Relaxed point defects in MgIn2SnAs4 (I-42m)

Each is one defect in a periodic cell, named by the atoms that it adds and removes. Nearby atoms may have rearranged, and its site needn't be the most stable one. Unless it was free, the lattice is the bulk crystal's, which may come from another functional.

Pb in place of one Mg atom (As64In32Mg15PbSn16, charge +2), relaxed in r2SCAN+rVV10:
128
Lattice="0 -12.1493 -12.0198 -12.1493 0 -12.0198 12.1493 0 -12.0198" pbc="T T T"
As -1.532 -10.62 -31.489
Mg 3.031 -9.116 -30.033
As -4.552 -10.634 -28.566
As 1.524 -10.626 -28.561
As -1.519 -7.599 -28.566
In -3.035 -12.147 -27.034
In -0.003 -9.115 -27.035
In 6.057 -9.124 -27.043
In 3.03 -6.095 -27.041
As -7.562 -10.639 -25.517
As -1.51 -10.639 -25.513
As 4.555 -10.638 -25.513
As -4.57 -7.582 -25.501
As 1.511 -7.593 -25.51
As -1.512 -4.587 -25.517
Mg -6.052 -12.147 -24.031
Sn -3.034 -9.114 -24.045
Sn 3.034 -9.116 -24.034
Sn 9.072 -9.076 -23.977
Mg -6.076 -6.074 -24.017
Mg 0 -6.095 -24.033
Sn 3.079 -3.075 -23.976
As -4.553 -10.634 -22.564
As 1.513 -10.638 -22.563
As 7.557 -10.633 -22.557
As -1.514 -7.595 -22.565
As 4.563 -7.586 -22.572
As 1.517 -4.586 -22.557
As -10.575 -10.575 -22.474
As -7.6 -7.603 -22.548
As -4.548 -4.549 -22.548
As -1.575 -1.572 -22.476
In 9.063 -12.081 -20.982
In -6.059 -9.121 -21.036
In 0.003 -9.115 -21.041
In 6.053 -9.094 -21.016
In 12.081 -9.066 -20.98
In -3.029 -6.09 -21.037
In 3.055 -6.093 -21.017
In 9.093 -6.057 -21.017
In 0.066 -3.082 -20.983
In 6.095 -3.056 -21.015
In 3.086 -0.066 -20.977
As -7.599 -10.613 -19.499
As -1.528 -10.622 -19.515
As 4.542 -10.63 -19.507
As -10.615 -7.6 -19.504
As -4.548 -7.601 -19.505
As 1.521 -7.604 -19.508
As 7.598 -7.601 -19.501
As -7.601 -4.551 -19.504
As -1.535 -4.549 -19.504
As 4.547 -4.549 -19.5
As -4.551 -1.535 -19.505
As 1.527 -1.528 -19.47
Sn 6.075 -12.141 -18.031
Mg -3.035 -9.117 -18.032
Mg 3.045 -9.102 -18.037
Mg 9.096 -9.099 -18.003
Sn -6.074 -6.076 -18.032
Sn 0.008 -6.074 -18.032
Sn 6.073 -6.076 -18.028
Sn 12.14 -6.077 -18.03
Mg -3.033 -3.032 -18.017
Mg 3.047 -3.05 -18.002
Mg 9.101 -3.049 -18.038
Sn -0.003 0.001 -17.997
Sn 6.075 -0.01 -18.029
As -4.555 -10.619 -16.555
As 1.522 -10.632 -16.579
As -7.597 -7.599 -16.555
As -1.533 -7.593 -16.558
As 4.551 -7.6 -16.553
As -10.614 -4.561 -16.556
As -4.549 -4.553 -16.557
As 7.597 -4.554 -16.553
As -7.59 -1.536 -16.557
As 1.518 -4.553 -16.546
As -1.526 -1.525 -16.54
As 4.551 -1.519 -16.546
In 3.088 -12.09 -15.074
In 0.061 -9.067 -15.076
In 12.09 -3.089 -15.073
In 9.065 -0.067 -15.073
In 6.091 -9.095 -15.034
In -3.027 -6.058 -15.023
In 3.054 -6.062 -15.034
In 9.093 -6.093 -15.034
In 6.057 -3.058 -15.035
In -6.053 -3.03 -15.023
In 0.002 -3.036 -15.017
In 3.033 -0.005 -15.016
As -1.59 -10.562 -13.578
As -10.559 -1.591 -13.578
As -4.556 -7.595 -13.516
As 1.509 -7.566 -13.496
As -7.592 -4.555 -13.517
As -1.512 -4.557 -13.492
As 4.566 -4.57 -13.483
As -4.558 -1.512 -13.489
As 1.507 -1.511 -13.492
As 7.56 -1.513 -13.496
Sn 3.068 -9.083 -12.074
Sn 9.081 -3.068 -12.074
Mg -6.075 -6.075 -12.024
Mg -0.002 -6.055 -12.015
Sn -3.035 -3.036 -12.014
Sn 3.033 -3.037 -12.027
Mg -0.001 0 -12.013
Mg 6.05 -0.001 -12.015
As -4.564 -4.564 -10.551
As -1.518 -7.564 -10.537
As 1.515 -4.559 -10.546
As -7.559 -1.515 -10.534
As -1.512 -1.515 -10.543
As 4.555 -1.519 -10.547
In 3.03 -6.062 -9.017
In -0.002 -3.039 -9.023
In 6.06 -3.032 -9.017
In -3.034 -0.003 -9.021
In 3.036 -0.001 -9.023
As -1.522 -4.547 -7.487
As -4.544 -1.521 -7.487
As 1.53 -1.532 -7.498
Mg 3.033 -3.035 -6.013
Sn 0.001 -0.003 -6.045
As -1.519 -1.525 -4.56
Pb 0.002 0 -0.007

Pb in place of one Mg atom (As64In32Mg15PbSn16), loosely relaxed in r2SCAN+rVV10:
128
Lattice="0 -12.1493 -12.0198 -12.1493 0 -12.0198 12.1493 0 -12.0198" pbc="T T T"
Pb -0.016 -12.146 -36.006
As -1.519 -10.623 -31.545
Sn 0.005 -12.141 -30.057
Mg -3.029 -9.112 -30.048
As -4.537 -10.63 -28.584
As 1.528 -10.619 -28.577
As -1.514 -7.606 -28.58
In -6.051 -9.115 -27.057
In -3.026 -6.086 -27.052
In -3.029 -12.145 -27.045
In 3.037 -12.139 -27.039
In 0.008 -9.109 -27.041
As -7.562 -10.607 -25.493
As -1.501 -10.637 -25.514
As 4.564 -10.628 -25.511
As -4.545 -7.597 -25.525
As 1.518 -7.582 -25.509
As -1.529 -4.58 -25.493
Mg -6.055 -12.139 -24.03
Mg 0.004 -12.139 -24.02
Mg 6.065 -12.138 -24.022
Sn -3.022 -9.111 -24.036
Sn 3.044 -9.103 -24.03
Sn -9.007 -9.003 -24.014
Mg 0.007 -6.079 -24.023
Mg 6.077 -6.061 -23.996
Sn -3.131 -3.131 -24.017
As -4.548 -10.628 -22.554
As 1.52 -10.625 -22.553
As 7.588 -10.618 -22.567
As -1.509 -7.585 -22.551
As 1.529 -4.562 -22.563
As -10.459 -10.459 -22.46
As 4.563 -7.585 -22.542
As -7.499 -7.494 -22.525
As -4.642 -4.638 -22.531
As -1.68 -1.689 -22.451
In -3.031 -12.146 -21.023
In 3.044 -12.133 -21.022
In 9.077 -12.139 -21.018
In -6.052 -9.1 -21.02
In 0.012 -9.101 -21.02
In 6.08 -9.104 -21.015
In -3.051 -6.092 -21.02
In 3.043 -6.069 -21.015
In 0.01 -3.077 -21.008
In -6.093 -3.046 -21.019
As -7.588 -10.613 -19.502
As -1.519 -10.615 -19.494
As 4.556 -10.614 -19.489
As -10.616 -7.581 -19.503
As -4.534 -7.614 -19.464
As 1.529 -7.588 -19.489
As 7.608 -7.588 -19.496
As -1.536 -4.56 -19.501
As -7.616 -4.527 -19.461
As 4.556 -4.536 -19.495
As -4.565 -1.526 -19.504
As 1.524 -1.515 -19.525
Sn -6.08 -12.129 -18.025
Sn 0.009 -12.138 -18.023
Mg -9.111 -9.106 -18.033
Mg -3.024 -9.122 -17.985
Mg 3.052 -9.091 -18.017
Sn -12.133 -6.075 -18.025
Sn -6.074 -6.07 -18.024
Sn -0.015 -6.066 -18.025
Sn 6.084 -6.06 -18.019
Mg -9.126 -3.016 -17.984
Mg -3.034 -3.024 -18.038
Mg 3.034 -3.022 -18.026
Sn -6.071 -0.007 -18.027
As -7.599 -7.596 -16.553
As -4.544 -4.542 -16.56
As 1.517 -4.535 -16.565
As -1.518 -1.516 -16.561
As 4.542 -1.51 -16.558
As -4.556 -10.633 -16.537
As 1.537 -10.612 -16.549
As -1.514 -7.587 -16.539
As 4.563 -7.582 -16.538
As -10.633 -4.554 -16.537
As 7.605 -4.54 -16.537
As -7.588 -1.509 -16.538
In 3.085 -12.1 -15.028
In -6.074 -9.101 -15.019
In 0.05 -9.058 -15.037
In -9.103 -6.072 -15.017
In -3.042 -6.063 -15.023
In 3.032 -6.047 -15.035
In 12.105 -3.078 -15.037
In -6.064 -3.038 -15.025
In 0.004 -3.026 -15.026
In 6.063 -3.019 -15.03
In 9.069 -0.045 -15.038
As -1.621 -10.52 -13.637
As -10.533 -1.612 -13.62
As 1.538 -7.557 -13.472
As -4.596 -7.542 -13.493
As -7.551 -4.585 -13.495
As -1.509 -4.553 -13.499
As 4.548 -4.537 -13.506
As -4.556 -1.506 -13.496
As 1.506 -1.497 -13.491
As 7.568 -1.525 -13.468
Mg 6.073 -6.069 -12.075
Sn -3.07 -9.069 -12.031
Mg 0.003 -6.051 -12.009
Sn -9.075 -3.065 -12.024
Sn -3.029 -3.028 -12.019
Sn 3.034 -3.018 -12.014
As -1.514 -7.578 -10.554
As -7.577 -1.511 -10.553
As -4.547 -4.545 -10.529
As 1.518 -4.546 -10.534
As -1.509 -1.507 -10.535
As 4.561 -1.506 -10.53
In -0.004 -9.069 -8.996
In -3.029 -6.066 -9.005
In 3.049 -6.045 -8.999
In -6.065 -3.028 -9.003
In 0.001 -3.029 -9.002
In -9.071 -0.004 -8.998
As -1.518 -4.547 -7.475
As -4.551 -1.512 -7.475
As 1.531 -1.515 -7.476
Mg -3.04 -3.033 -6.006
As -1.523 -1.522 -4.536

Pb in place of one Mg atom (As64In32Mg15PbSn16, charge +1, atomic moments summing to 0.6 μB), relaxed in r2SCAN+rVV10:
128
Lattice="0 -12.1493 -12.0198 -12.1493 0 -12.0198 12.1493 0 -12.0198" pbc="T T T"
As -1.527 -10.622 -31.51
Mg 3.033 -9.115 -30.042
As -4.549 -10.63 -28.57
As 1.524 -10.626 -28.566
As -1.52 -7.599 -28.571
In -3.035 -12.147 -27.038
In -0.002 -9.113 -27.04
In 6.066 -9.115 -27.046
In 3.035 -6.086 -27.046
As -7.567 -10.63 -25.506
As -1.51 -10.638 -25.513
As 4.56 -10.634 -25.517
As -4.562 -7.586 -25.51
As 1.511 -7.588 -25.515
As -1.519 -4.579 -25.509
Mg 0 -12.148 -24.033
Mg 6.06 -12.146 -24.035
Sn -3.035 -9.113 -24.041
Sn 3.036 -9.112 -24.039
Sn 9.074 -9.069 -24.016
Mg -0.001 -6.088 -24.034
Mg 6.075 -6.073 -24.027
Sn 3.08 -3.078 -24.014
Pb -0.006 -0.001 -24.023
As -4.556 -10.633 -22.56
As 1.515 -10.635 -22.564
As 7.574 -10.629 -22.566
As -1.514 -7.592 -22.562
As 4.561 -7.589 -22.565
As 1.52 -4.577 -22.565
As -10.521 -10.524 -22.453
As -7.561 -7.565 -22.541
As -4.589 -4.588 -22.542
As -1.632 -1.634 -22.451
In 3.039 -12.146 -21.038
In 9.068 -12.109 -20.995
In -6.059 -9.113 -21.028
In 0.004 -9.112 -21.038
In 6.065 -9.103 -21.025
In 12.112 -9.07 -20.994
In -3.035 -6.087 -21.031
In 3.048 -6.086 -21.024
In 9.106 -6.063 -21.023
In 0.041 -3.083 -20.994
In 6.088 -3.047 -21.022
In 3.083 -0.04 -20.994
As -7.593 -10.616 -19.499
As -1.526 -10.62 -19.51
As 4.548 -10.625 -19.505
As -10.617 -7.592 -19.501
As -4.542 -7.603 -19.494
As 1.524 -7.601 -19.506
As 7.601 -7.599 -19.504
As -1.531 -4.556 -19.5
As -7.605 -4.543 -19.492
As 4.549 -4.548 -19.502
As -4.557 -1.529 -19.501
As 1.526 -1.526 -19.491
Sn 0.002 -12.148 -18.048
Sn 6.076 -12.145 -18.03
Mg -3.03 -9.116 -18.021
Mg 3.045 -9.103 -18.033
Mg 9.105 -9.105 -18.014
Sn -6.073 -6.073 -18.03
Sn 0.003 -6.072 -18.031
Sn 6.075 -6.074 -18.028
Sn 12.147 -6.077 -18.031
Mg -3.033 -3.03 -18.025
Mg 3.043 -3.042 -18.014
Mg 9.106 -3.042 -18.032
Sn -0.001 0 -18.013
As -4.559 -10.623 -16.559
As 1.527 -10.626 -16.567
As -7.598 -7.599 -16.559
As -1.523 -7.589 -16.558
As -10.622 -4.561 -16.559
As 1.522 -4.551 -16.551
As 7.599 -4.552 -16.551
As -4.546 -4.549 -16.559
As -7.588 -1.526 -16.557
As 4.55 -1.519 -16.552
As 4.553 -7.597 -16.549
As -1.523 -1.524 -16.545
In 3.088 -12.103 -15.061
In 0.051 -9.061 -15.064
In 12.105 -3.086 -15.065
In 9.065 -0.045 -15.064
In 6.088 -9.104 -15.03
In -3.03 -6.063 -15.026
In 3.047 -6.063 -15.029
In 9.105 -6.086 -15.031
In -6.061 -3.033 -15.026
In 0.006 -3.036 -15.02
In 6.064 -3.044 -15.032
In 3.037 -0.002 -15.02
As -1.614 -10.531 -13.617
As -10.534 -1.615 -13.611
As -4.577 -7.569 -13.51
As 1.52 -7.567 -13.485
As -7.57 -4.577 -13.512
As -1.51 -4.559 -13.495
As 4.564 -4.56 -13.493
As -4.559 -1.512 -13.493
As 1.511 -1.508 -13.492
As 7.568 -1.516 -13.488
Sn 3.092 -9.059 -12.035
Mg 0.002 -6.058 -12.011
Mg 6.072 -6.075 -12.024
Sn 9.055 -3.093 -12.038
Sn -3.034 -3.036 -12.018
Sn 3.037 -3.033 -12.021
Mg -6.059 0.001 -12.011
As -1.516 -7.573 -10.543
As -4.558 -4.559 -10.544
As 1.518 -4.556 -10.541
As -7.57 -1.52 -10.542
As -1.511 -1.514 -10.543
As 4.56 -1.514 -10.543
In 3.038 -6.062 -9.01
In 0 -3.036 -9.016
In 6.062 -3.036 -9.01
In -3.034 -0.002 -9.016
As -1.522 -4.546 -7.484
As -4.546 -1.521 -7.485
As 1.53 -1.525 -7.492
Mg 3.031 -3.03 -6.001
Sn -6.077 -0.001 -6.012
As -1.521 -1.522 -4.547
